Relaxed surfaces of Sr4Bi3 (I-43d)

Miller indices refer to the conventional cell with roughly a = 10.1 Å. A slab's termination, or an adsorbate's site, needn't be the most stable one. Unless it was free, the lattice is the bulk crystal's, which may come from another functional.

A (100) slab (18 Bi and 24 Sr atoms), relaxed in r2SCAN+rVV10 with the first 20 atoms held:
42
Lattice="10.1037 0 0 0 10.1037 0 0 0 30.5556" pbc="T T F"
Sr 9.365 5.79 12.013
Sr 0.739 9.365 12.013
Bi 2.526 6.315 12.752
Bi 7.578 8.841 12.752
Sr 5.79 5.79 13.49
Sr 4.313 9.365 13.49
Bi 5.052 2.526 14.015
Sr 8.316 1.787 14.539
Sr 1.787 3.264 14.539
Bi 1.263 0 15.278
Bi 8.841 5.052 15.278
Sr 1.787 6.839 16.016
Sr 8.316 8.316 16.016
Bi 5.052 7.578 16.541
Sr 4.313 0.739 17.065
Sr 5.79 4.313 17.065
Bi 7.578 1.263 17.804
Bi 2.526 3.789 17.804
Sr 0.739 0.739 18.542
Sr 9.365 4.313 18.542
Sr 1.693 9.903 7.847
Sr 8.886 4.32 8.429
Bi 9.079 1.085 8.871
Bi 0.271 7.162 8.851
Sr 7.233 8.296 9.535
Sr 3.424 6.941 9.751
Bi 4.099 0.043 10.005
Bi 6.147 5.065 10.054
Sr 3.307 3.225 11.007
Sr 6.747 1.833 11.092
Bi 10.083 2.572 11.379
Bi 10.083 7.532 19.176
Sr 3.307 6.879 19.549
Sr 6.747 8.271 19.463
Bi 6.147 5.039 20.501
Bi 4.099 10.061 20.551
Sr 3.424 3.162 20.805
Sr 7.233 1.808 21.02
Bi 0.271 2.942 21.705
Bi 9.079 9.019 21.685
Sr 8.886 5.784 22.127
Sr 1.693 0.2 22.709

A (210) slab (30 Bi and 40 Sr atoms), relaxed in r2SCAN+rVV10 with the first 28 atoms held:
70
Lattice="10.1037 0 0 0 22.5926 0 0 0 26.6963" pbc="T T F"
Sr 6.839 21.133 11.228
Sr 0.739 1.268 11.419
Bi 0 20.333 11.654
Sr 3.264 11.158 11.888
Sr 4.313 2.59 12.08
Bi 7.578 1.694 12.219
Bi 1.263 4.519 12.219
Bi 7.578 7.343 12.219
Bi 8.841 15.815 12.219
Sr 4.313 6.447 12.357
Sr 3.264 20.472 12.549
Bi 0 11.296 12.783
Sr 0.739 7.769 13.018
Sr 6.839 10.497 13.209
Sr 1.787 14.355 13.487
Sr 5.79 17.083 13.678
Bi 5.052 13.556 13.913
Sr 8.316 4.38 14.147
Sr 9.365 18.404 14.339
Bi 2.526 0.565 14.478
Bi 3.789 9.037 14.478
Bi 2.526 17.509 14.478
Bi 6.315 20.333 14.478
Sr 9.365 22.262 14.617
Sr 8.316 13.694 14.808
Bi 5.052 4.519 15.043
Sr 5.79 0.991 15.277
Sr 1.787 3.719 15.469
Bi 7.542 4.699 7.315
Bi 7.568 20.793 7.762
Bi 9.805 2.768 8.066
Sr 4.529 20.045 8.104
Sr 3.605 11.429 8.196
Sr 0.362 21.853 8.505
Sr 6.579 1.403 8.569
Sr 1.958 5.213 8.99
Sr 5.812 7.905 9.22
Bi 5.192 4.526 9.284
Bi 6.591 11.297 9.589
Bi 3.522 0.117 9.74
Bi 2.529 8.525 9.721
Bi 2.44 13.964 9.849
Sr 8.169 18.12 9.773
Sr 9.386 9.42 10.087
Sr 9.408 13.282 10.293
Sr 8.363 4.555 10.598
Bi 4.966 17.997 10.561
Sr 5.566 14.514 10.741
Sr 1.8 17.165 11.066
Sr 6.753 7.724 15.783
Sr 0.458 10.364 15.948
Bi 9.942 6.874 16.116
Sr 3.315 20.218 16.198
Sr 4.325 11.579 16.395
Sr 4.272 15.4 16.576
Bi 7.456 10.903 16.832
Bi 8.855 2.159 16.938
Sr 2.97 6.965 16.895
Bi 7.472 16.261 16.99
Bi 1.488 13.523 17.106
Bi 0.231 20.181 17.289
Sr 0.607 16.87 17.411
Sr 7.172 19.666 17.671
Sr 1.736 0.61 17.939
Bi 5.566 5.282 17.985
Sr 9.669 4.841 18.547
Sr 8.586 13.407 18.509
Bi 4.843 21.882 18.516
Bi 2.904 4.015 18.881
Sr 6.048 2.171 18.993

A (332) slab (30 Bi and 40 Sr atoms), relaxed in r2SCAN+rVV10 with the first 28 atoms held:
70
Lattice="14.2888 0 0 0 16.7551 0 0 0 26.084" pbc="T T F"
Sr 10.717 0.352 11.109
Sr 3.572 8.729 11.109
Sr 11.761 6.948 11.424
Sr 2.528 15.325 11.424
Bi 12.503 3.427 11.739
Bi 1.786 11.805 11.739
Sr 7.144 5.554 11.922
Sr 7.144 13.931 11.922
Bi 2.679 1.904 12.008
Bi 11.61 10.282 12.008
Sr 6.1 0.855 12.501
Bi 0.893 7.235 12.547
Sr 8.189 9.233 12.501
Bi 13.396 15.613 12.547
Sr 3.572 4.921 13.263
Sr 10.717 13.299 13.263
Sr 9.672 3.14 13.578
Sr 4.617 11.517 13.578
Bi 5.358 7.997 13.893
Bi 8.931 16.374 13.893
Sr 0 1.746 14.076
Sr 0 10.123 14.076
Bi 9.824 6.474 14.162
Bi 4.465 14.851 14.162
Bi 6.251 3.427 14.701
Sr 13.244 5.425 14.655
Bi 8.037 11.805 14.701
Sr 1.044 13.802 14.655
Bi 11.836 7.336 8.109
Bi 2.641 7.533 8.093
Bi 2.453 15.713 8.109
Bi 11.648 15.911 8.093
Sr 6.058 8.096 8.239
Sr 8.231 16.474 8.239
Sr 10.495 4.159 9.057
Sr 3.794 12.537 9.057
Sr 4.486 2.103 9.224
Sr 9.803 10.48 9.224
Bi 9.026 7.183 9.421
Bi 5.263 15.56 9.421
Bi 4.389 5.57 9.722
Bi 9.9 13.947 9.722
Sr 14.287 0.851 9.935
Sr 0.002 9.229 9.935
Bi 7.901 2.478 10.208
Sr 0.994 5.033 10.191
Bi 6.388 10.856 10.208
Sr 13.295 13.411 10.191
Sr 3.523 1.033 15.29
Sr 10.765 9.411 15.29
Sr 2.371 7.678 15.765
Sr 11.918 16.056 15.765
Sr 7.218 6.348 15.946
Sr 7.07 14.725 15.946
Bi 1.976 4.214 16.182
Bi 12.313 12.592 16.182
Bi 11.455 2.817 16.504
Bi 2.834 11.194 16.504
Sr 8.278 1.59 16.649
Sr 6.01 9.968 16.649
Bi 13.474 7.979 16.833
Bi 0.815 16.357 16.833
Sr 10.842 6.143 17.527
Sr 3.447 14.521 17.527
Sr 4.727 3.34 17.752
Sr 9.562 11.717 17.752
Sr 14.284 2.444 18.04
Sr 0.005 10.821 18.04
Bi 5.684 0.186 18.144
Bi 8.605 8.563 18.144

A (310) slab (24 Bi and 32 Sr atoms), relaxed in r2SCAN+rVV10 with the first 22 atoms held:
56
Lattice="10.1037 0 0 -5.0519 15.9754 0 0 0 27.3138" pbc="T T F"
Bi 1.263 5.591 11.294
Sr 4.313 3.662 11.43
Sr -3.264 11.65 11.43
Sr 0.739 8.922 11.626
Bi 7.578 2.796 11.694
Bi 5.052 14.777 11.694
Sr -1.787 15.041 12.56
Bi 3.789 10.384 12.892
Sr -1.787 5.727 13.224
Bi 2.526 1.997 14.09
Bi 5.052 5.991 14.09
Sr 0.739 11.846 14.158
Sr 9.365 1.13 14.354
Sr 6.839 9.118 14.354
Bi 1.263 15.177 14.49
Sr 1.787 5.26 14.625
Sr 4.313 13.247 14.625
Sr 5.79 2.532 14.821
Bi 0 8.387 14.889
Bi -2.526 12.381 14.889
Sr 3.264 8.651 15.755
Bi -1.263 3.994 16.087
Bi 0.001 2.593 7.596
Sr 5.431 8.646 7.824
Bi 6.208 11.94 7.926
Sr 2.325 5.122 8.086
Sr -1.651 14.322 8.128
Bi 1.544 14.278 8.266
Sr 6.521 2.157 8.366
Bi 5.509 5.337 8.448
Sr -0.822 10.349 8.377
Sr 4.853 15.177 8.397
Bi 2.135 8.638 8.526
Bi 2.798 1.563 8.594
Sr -1.51 5.463 9.419
Sr 3.259 11.697 9.791
Bi -2.477 8.461 10.73
Bi 0.054 12.744 10.653
Sr 0.638 2.236 11.056
Sr 4.347 7.49 11.242
Sr 1.984 15.521 11.413
Sr -1.545 15.182 16.617
Sr -0.896 10.516 17.278
Sr 5.501 5.444 17.386
Sr 2.045 2.743 17.468
Bi 2.44 11.528 17.534
Sr -0.765 6.775 17.61
Bi -4.805 15.697 17.598
Sr 2.074 14.93 17.679
Bi 6.355 8.815 17.952
Sr 5.863 12.305 18.043
Bi 5.215 1.91 18.154
Bi 2.359 6.106 18.182
Sr 8.354 2.28 18.729
Bi 0.118 12.867 19.258
Sr 3.444 8.867 19.499

A (411) slab (30 Bi and 40 Sr atoms), relaxed in r2SCAN+rVV10 with the first 28 atoms held:
70
Lattice="14.2888 0 0 -7.1444 15.1556 0 0 0 26.8634" pbc="T T F"
Sr 3.572 4.663 11.323
Bi 0.893 6.736 11.272
Sr 9.672 1.93 11.469
Sr -1.044 9.508 11.469
Bi 1.786 11.367 11.57
Bi 9.824 8.42 11.868
Sr 0 14.21 12.019
Sr 3.572 0.453 12.513
Bi 6.251 2.526 12.463
Sr 8.189 5.298 12.66
Sr 4.617 12.876 12.66
Bi 5.358 7.157 12.761
Bi 11.61 4.21 13.058
Sr 7.144 10 13.21
Sr -3.572 11.399 13.704
Bi -6.251 13.472 13.654
Sr 13.244 1.088 13.85
Sr 2.528 8.666 13.85
Bi 1.786 2.947 13.951
Bi 9.824 0 14.249
Sr 0 5.79 14.4
Bi -0.893 9.262 14.844
Sr 10.717 7.189 14.895
Sr 4.617 4.456 15.041
Sr 1.044 12.034 15.041
Bi -1.786 13.893 15.142
Bi 4.465 10.946 15.44
Sr 7.144 1.581 15.591
Sr 9.889 1.664 7.215
Sr 1.612 5.062 8.026
Sr -2.716 14.755 8.126
Bi 4.705 5.906 8.281
Bi 12.24 3.44 8.391
Bi 0.577 14.809 8.396
Bi -0.041 8.027 8.589
Bi 9.256 4.486 8.832
Sr -0.094 11.574 8.753
Sr 6.166 2.974 9.119
Sr 3.543 13.053 9.06
Bi 2.564 1.901 9.347
Sr -4.802 10.391 9.385
Bi 12.317 0.646 9.812
Sr 7.055 7.462 9.809
Bi 6.204 11.01 9.791
Sr 3.423 8.676 9.942
Sr -6.339 13.979 10.295
Sr -2.543 6.173 10.392
Bi -2.808 12.609 10.524
Sr -0.027 3.231 11.121
Sr 2.493 0.261 15.923
Sr 6.04 7.874 16.059
Bi 7.849 5.076 16.183
Sr 10.707 3.041 16.397
Bi 8.969 9.656 16.56
Sr 7.183 12.498 16.695
Bi 2.891 6.716 16.931
Sr -2.373 11.19 17.186
Bi 13.444 0.642 17.264
Bi -1.826 5.596 17.529
Sr 3.251 14.13 17.452
Sr 0.985 3.672 17.623
Sr 0.05 8.177 17.774
Sr 3.336 9.819 18.213
Bi 3.852 2.04 18.36
Sr 9.644 6.865 18.368
Bi 0.674 11.596 18.574
Bi 8.685 1.464 18.698
Sr -0.974 14.583 18.657
Sr 6.48 3.74 18.9
Bi 1.522 0.138 19.139

A (510) slab (36 Bi and 48 Sr atoms), relaxed in r2SCAN+rVV10 with the first 32 atoms held:
84
Lattice="10.1037 0 0 -5.0519 25.7595 0 0 0 27.0457" pbc="T T F"
Sr 4.313 24.357 11.42
Sr -3.264 20.226 11.663
Bi 5.052 17.09 11.789
Bi -2.526 23.53 11.789
Bi 8.841 5.449 12.037
Bi 2.526 13.127 12.284
Bi 0 19.567 12.284
Sr 1.787 16.431 12.41
Sr -0.739 12.3 12.654
Sr 3.264 0.869 12.943
Sr 5.79 13.749 12.943
Bi 6.315 10.403 13.027
Sr 5.79 7.057 13.111
Sr 3.264 19.937 13.111
Sr -0.739 8.505 13.401
Sr 1.787 4.374 13.645
Bi 0 1.238 13.771
Bi 2.526 7.678 13.771
Bi -1.263 15.357 14.018
Bi 5.052 3.715 14.266
Bi 2.526 23.035 14.266
Sr 6.839 0.579 14.392
Sr -0.739 22.208 14.635
Sr 3.264 10.777 14.925
Sr -4.313 23.656 14.925
Bi -3.789 20.31 15.009
Sr 8.316 4.085 15.093
Sr 5.79 16.964 15.093
Sr -0.739 18.413 15.383
Sr 1.787 14.282 15.626
Bi 0 11.146 15.752
Bi 2.526 17.586 15.752
Sr 5.586 22.534 7.683
Bi -2.624 19.791 8.123
Sr 1.832 24.033 8.126
Bi 4.743 25.734 8.139
Bi 2.745 9.061 8.164
Bi 7.214 1.64 8.285
Bi 1.55 16.32 8.839
Sr 4.335 18.409 8.903
Bi -1.487 22.533 8.934
Sr 0.532 19.46 9.064
Sr 2.976 0.278 9.159
Sr 8.227 6.774 9.16
Sr 0.537 13.119 9.159
Bi 5.06 7.478 9.634
Sr 4.265 14.54 9.68
Bi 3.308 21.437 9.71
Sr 6.902 10.434 9.777
Bi -2.644 13.587 9.811
Bi 0.148 9.51 9.917
Bi 2.601 3.234 10.376
Sr 1.944 6.445 10.512
Sr 9.597 2.467 10.706
Bi 6.175 0.221 10.809
Sr -1.79 16.602 10.882
Sr 5.738 3.71 11
Sr 3.301 10.049 11.373
Sr 0.748 22.678 11.47
Bi -1.287 25.255 15.979
Sr 6.851 10.266 16.315
Bi 5.173 13.48 16.27
Bi 7.7 7.061 16.455
Sr 4.377 6.43 16.624
Sr 0.876 7.741 16.753
Sr 3.262 20.75 16.8
Sr 0.517 1.073 17.106
Sr -1.758 14.193 17.053
Sr 4.37 2.463 17.15
Bi 1.557 4.404 17.274
Sr 1.988 24.229 17.591
Bi 7.497 1.845 17.793
Bi 0.128 21.128 18.031
Bi 3.609 9.361 18.174
Sr -3.109 20.312 18.176
Sr 4.226 16.093 18.285
Bi -2.744 17.092 18.283
Bi 5.105 23.296 18.337
Sr 8.728 4.709 18.714
Sr 0.83 11.167 18.81
Sr -1.857 23.765 18.755
Sr 0.426 17.616 18.858
Sr 4.272 12.357 19.125
Bi 1.47 14.348 19.194

A (210) slab (30 Bi and 40 Sr atoms), relaxed in r2SCAN+rVV10 with the first 26 atoms held:
70
Lattice="10.1037 0 0 0 22.5926 0 0 0 26.5048" pbc="T T F"
Sr 1.787 5.318 11.366
Sr 5.79 8.046 11.558
Bi 5.052 4.519 11.792
Sr 8.316 17.935 12.027
Sr 9.365 9.367 12.219
Bi 3.789 0 12.357
Bi 2.526 8.472 12.357
Bi 6.315 11.296 12.357
Bi 2.526 14.12 12.357
Sr 9.365 13.225 12.496
Sr 8.316 4.657 12.688
Bi 5.052 18.074 12.922
Sr 5.79 14.546 13.157
Sr 1.787 17.275 13.348
Sr 6.839 21.133 13.626
Sr 0.739 1.268 13.817
Bi 0 20.333 14.052
Sr 3.264 11.158 14.286
Sr 4.313 2.59 14.478
Bi 7.578 1.694 14.617
Bi 1.263 4.519 14.617
Bi 7.578 7.343 14.617
Bi 8.841 15.815 14.617
Sr 4.313 6.447 14.755
Sr 3.264 20.472 14.947
Bi 0 11.296 15.181
Bi 2.495 11.61 7.466
Bi 6.559 2.442 7.903
Bi 2.426 5.089 7.946
Bi 1.674 20.279 7.855
Sr 8.983 0.11 7.993
Sr 9.409 4.266 8.187
Bi 4.689 9.647 8.15
Sr 8.851 18.338 8.247
Sr 5.58 5.578 8.609
Sr 1.552 8.224 8.758
Sr 7.007 12.04 9.123
Sr 0.781 14.573 9.272
Bi 0.125 11.277 9.41
Sr 3.337 2.185 9.518
Bi 7.66 15.324 9.84
Bi 1.564 17.915 9.865
Bi 8.61 6.906 9.993
Bi 7.56 20.675 10.14
Sr 4.449 16.19 10.21
Sr 4.334 20.157 10.236
Bi 0.032 2.102 10.59
Sr 3.294 11.318 10.758
Sr 0.712 21.257 10.998
Sr 6.798 1.415 11.149
Sr 0.733 7.71 15.306
Sr 6.764 10.361 15.473
Sr 1.925 14.456 15.818
Sr 5.538 17.068 16.105
Bi 5.036 13.439 16.34
Sr 8.403 4.475 16.404
Sr 9.394 18.35 16.535
Sr 9.31 22.179 16.711
Sr 8.179 13.614 16.785
Bi 3.937 9.045 16.921
Bi 2.415 17.619 16.979
Bi 2.378 0.51 17.171
Bi 6.525 20.272 17.242
Sr 5.633 1.008 17.525
Bi 5.275 4.296 17.452
Sr 2.086 4.175 17.817
Sr 6.492 7.252 18.108
Sr 1.134 9.83 18.216
Bi 9.85 6.815 18.498
Sr 3.505 20.182 18.635

A (211) slab (18 Bi and 24 Sr atoms), relaxed in r2SCAN+rVV10 with the first 14 atoms held:
42
Lattice="8.7501 0 0 0 14.2888 0 0 0 26.8307" pbc="T T F"
Sr 2.49 8.189 11.825
Sr 6.865 13.244 11.825
Bi 8.021 9.824 11.912
Bi 3.646 11.61 11.912
Bi 5.104 1.786 12.428
Bi 0.729 5.358 12.428
Sr 2.49 0 13.634
Sr 6.865 7.144 13.634
Sr 8.324 2.528 13.887
Sr 3.949 4.617 13.887
Sr 1.279 10.717 14.49
Sr 5.654 10.717 14.49
Bi 3.646 8.037 15.006
Bi 8.021 13.396 15.006
Sr 7.857 1.615 6.966
Sr 3.482 5.529 6.966
Bi 4.762 2.625 7.59
Bi 0.387 4.519 7.59
Bi 2.962 8.417 8.473
Bi 7.337 13.016 8.473
Sr 4.151 0.06 9.528
Sr 8.526 7.084 9.528
Sr 5.59 10.094 9.758
Sr 1.215 11.339 9.758
Bi 0.588 0.557 10.139
Sr 2.502 3.58 10.108
Sr 6.877 3.565 10.108
Bi 4.963 6.587 10.139
Sr 5.408 0.969 15.929
Sr 1.033 6.175 15.929
Bi 2.29 2.672 16.09
Bi 6.665 4.473 16.09
Bi 7.94 9.158 16.671
Bi 3.565 12.275 16.671
Sr 5.51 7.15 17.556
Sr 1.135 14.283 17.556
Sr 2.238 9.33 17.947
Sr 6.613 12.103 17.947
Sr 4.474 3.427 18.564
Sr 0.099 3.717 18.564
Bi 6.98 0.999 19.056
Bi 2.604 6.146 19.056

A (321) slab (24 Bi and 32 Sr atoms), relaxed in r2SCAN+rVV10 with the first 27 atoms held:
56
Lattice="8.7501 0 0 -2.9167 21.8265 0 0 0 27.7805" pbc="T T F"
Bi 6.563 9.939 11.808
Sr -0.426 12.832 11.751
Sr -0.426 4.449 11.979
Sr 2.738 0.78 12.145
Sr 7.113 0.78 12.145
Bi 5.104 14.421 12.145
Bi -2.188 19.878 12.145
Bi 0.729 16.175 12.483
Sr 5.407 6.883 12.706
Sr 3.949 17.797 12.706
Sr 1.032 8.935 13.101
Bi 5.104 3.313 13.158
Sr 3.949 11.465 13.33
Bi 2.188 20.462 13.833
Bi 0.729 2.144 14.508
Sr 2.49 5.037 14.451
Sr -0.426 18.481 14.68
Bi -0.729 6.626 14.846
Bi 0.729 12.083 14.846
Sr -1.637 14.811 14.846
Sr 2.738 14.811 14.846
Bi 3.646 8.38 15.183
Sr 6.865 10.002 15.406
Sr 5.407 20.915 15.406
Sr 3.949 1.14 15.801
Bi 5.104 17.344 15.858
Sr 6.865 3.67 16.03
Sr 7.055 3.077 8.101
Sr 5.179 20.692 9.113
Bi 3.813 17.691 9.18
Bi 6.273 6.008 9.346
Bi 5.066 0.683 9.391
Sr -0.181 8.409 9.596
Bi 0.772 1.933 9.734
Sr 4.19 8.751 9.674
Sr 3.684 3.891 10.053
Sr 2.706 14.666 10.052
Bi 1.988 11.157 10.268
Sr -1.99 16.765 10.586
Sr 1.241 19.376 10.665
Bi 2.159 6.534 11.19
Bi 5.069 12.788 16.462
Sr 2.646 10.756 17.195
Bi 0.565 16.098 17.233
Sr 2.382 19.018 17.183
Bi 3.632 4.245 17.556
Sr 1.236 6.787 17.618
Sr 5.85 6.992 17.622
Bi -0.612 20.812 17.71
Sr -0.706 12.975 17.946
Bi 6.605 0.262 17.992
Sr 0.912 2.094 18.112
Bi -0.327 9.66 18.407
Sr -1.82 17.905 18.469
Bi 7.882 4.765 19.186
Sr 5.466 2.724 19.758

A (332) slab (30 Bi and 40 Sr atoms), relaxed in r2SCAN+rVV10 with the first 26 atoms held:
70
Lattice="14.2888 0 0 0 16.7551 0 0 0 25.6777" pbc="T T F"
Sr 4.617 3.902 10.931
Sr 9.672 12.279 10.931
Bi 5.358 0.381 11.246
Bi 8.931 8.758 11.246
Sr 0 2.507 11.429
Sr 0 10.885 11.429
Bi 4.465 7.235 11.515
Bi 9.824 15.613 11.515
Sr 1.044 6.186 12.008
Sr 13.244 14.564 12.008
Bi 8.037 4.189 12.054
Bi 6.251 12.566 12.054
Sr 10.717 1.875 12.77
Sr 3.572 10.253 12.77
Sr 2.528 0.094 13.085
Sr 11.761 8.471 13.085
Bi 12.503 4.95 13.4
Bi 1.786 13.328 13.4
Sr 7.144 7.077 13.583
Sr 7.144 15.455 13.583
Bi 2.679 3.427 13.669
Bi 11.61 11.805 13.669
Bi 13.396 0.381 14.208
Sr 6.1 2.378 14.162
Bi 0.893 8.758 14.208
Sr 8.189 10.756 14.162
Bi 4.89 4.233 7.605
Bi 9.399 12.61 7.605
Sr 13.382 4.91 7.852
Sr 0.907 13.288 7.852
Sr 3.364 1.227 8.587
Sr 10.924 9.604 8.587
Sr 2.511 7.712 8.819
Sr 11.778 16.09 8.819
Bi 2.044 4.283 8.884
Bi 12.245 12.661 8.884
Bi 11.429 2.669 9.227
Bi 2.86 11.047 9.227
Sr 7.007 6.275 9.62
Sr 7.282 14.653 9.62
Bi 13.387 7.719 9.675
Bi 0.902 16.096 9.675
Sr 8.15 1.847 9.871
Sr 6.138 10.225 9.871
Sr 10.763 5.595 10.784
Sr 3.526 13.972 10.784
Sr 3.549 6.439 14.902
Sr 10.739 14.817 14.902
Sr 0.048 3.277 15.397
Sr 14.241 11.654 15.397
Sr 9.67 4.613 15.583
Sr 4.619 12.991 15.583
Bi 9.136 1.156 15.685
Bi 5.153 9.534 15.685
Bi 9.912 8.152 15.946
Bi 4.377 16.53 15.946
Sr 13.08 6.889 16.248
Sr 1.209 15.267 16.248
Bi 6.273 4.924 16.356
Bi 8.016 13.302 16.356
Sr 3.667 2.98 17.009
Sr 10.622 11.358 17.009
Sr 12.018 0.847 17.318
Sr 2.271 9.224 17.318
Sr 7.113 7.777 17.559
Sr 7.176 16.155 17.559
Bi 1.407 5.441 17.837
Bi 12.882 13.819 17.837
Bi 12.907 4.144 18.268
Bi 1.381 12.522 18.268

A (431) slab (36 Bi and 48 Sr atoms), relaxed in r2SCAN+rVV10 with the first 36 atoms held:
84
Lattice="8.7501 0 0 2.9167 29.7446 0 0 0 27.7467" pbc="T T F"
Sr 6.865 15.471 11.663
Bi 6.563 22.737 11.705
Bi 3.646 26.455 11.705
Sr 5.654 29.173 11.953
Sr 10.029 29.173 11.953
Sr 8.324 3.098 12.121
Sr 9.782 17.97 12.121
Sr 9.782 24.332 12.074
Bi 6.563 8.58 12.448
Sr 8.324 11.467 12.654
Sr 5.407 5.456 13.065
Bi 5.104 1.859 13.191
Bi 5.104 13.013 13.191
Bi 8.021 26.885 13.439
Sr 1.032 7.463 13.645
Bi 9.479 14.729 13.687
Bi 6.563 18.447 13.687
Sr 4.196 21.164 13.934
Sr 8.571 21.164 13.934
Sr 3.949 9.962 14.102
Sr 3.949 16.324 14.056
Sr 5.407 24.834 14.102
Bi 0.729 0.572 14.43
Sr 2.49 3.459 14.635
Sr 11.24 27.192 15.047
Bi 8.021 5.005 15.173
Bi 10.938 23.595 15.173
Bi 2.188 18.876 15.42
Sr 6.865 29.199 15.626
Bi 3.646 6.721 15.668
Bi 9.479 10.439 15.668
Sr 2.738 13.156 15.916
Sr 7.113 13.156 15.916
Sr 6.865 8.316 16.037
Sr 6.865 1.954 16.084
Sr 8.324 16.826 16.084
Sr 6.095 15.872 7.869
Sr 7.073 2.024 8.098
Sr 1.38 11.453 8.164
Bi 3.74 13.747 8.187
Sr 9.967 15.893 8.211
Bi 9.702 24.595 8.57
Sr 11.054 27.566 8.767
Bi 7.952 18.242 9.061
Sr 8.621 21.54 9.246
Bi 7.987 29.324 9.198
Bi 7.966 13.385 9.318
Bi 0.799 0.807 9.648
Bi 6.318 4.814 9.579
Sr 3.862 23.482 9.887
Sr 8.555 7.148 10.135
Sr 3.702 2.704 10.155
Sr 4.21 7.318 10.154
Bi 3.762 16.339 10.197
Sr 7.091 26.094 10.183
Sr 5.372 11.4 10.267
Sr 5.359 19.416 10.71
Bi 2.171 9.853 10.855
Sr 2.407 13.471 11.307
Bi 2.306 20.947 11.285
Bi 2.144 5.21 11.555
Bi 6.53 22.324 16.386
Sr 8.219 25.303 16.591
Bi 5.204 15.761 17.151
Sr 5.295 19.272 17.244
Bi 5.049 10.957 17.303
Bi 5.193 26.852 17.304
Sr 9.547 21.231 17.406
Bi 3.635 2.38 17.657
Bi 9.532 28.256 17.683
Sr 1.241 4.868 17.944
Sr 2.614 8.889 17.896
Sr 4.099 23.823 17.891
Sr 0.925 0.174 18.028
Sr 5.867 5.111 17.983
Bi 9.334 13.97 18.449
Sr 2.437 16.699 18.625
Sr 7.958 10.916 18.854
Bi 8.39 7.595 18.997
Bi 7.882 2.723 19.346
Bi 8.488 18.718 19.28
Sr 5.441 0.684 19.748
Sr 7.091 15.769 19.799
Bi 2.57 19.847 19.812
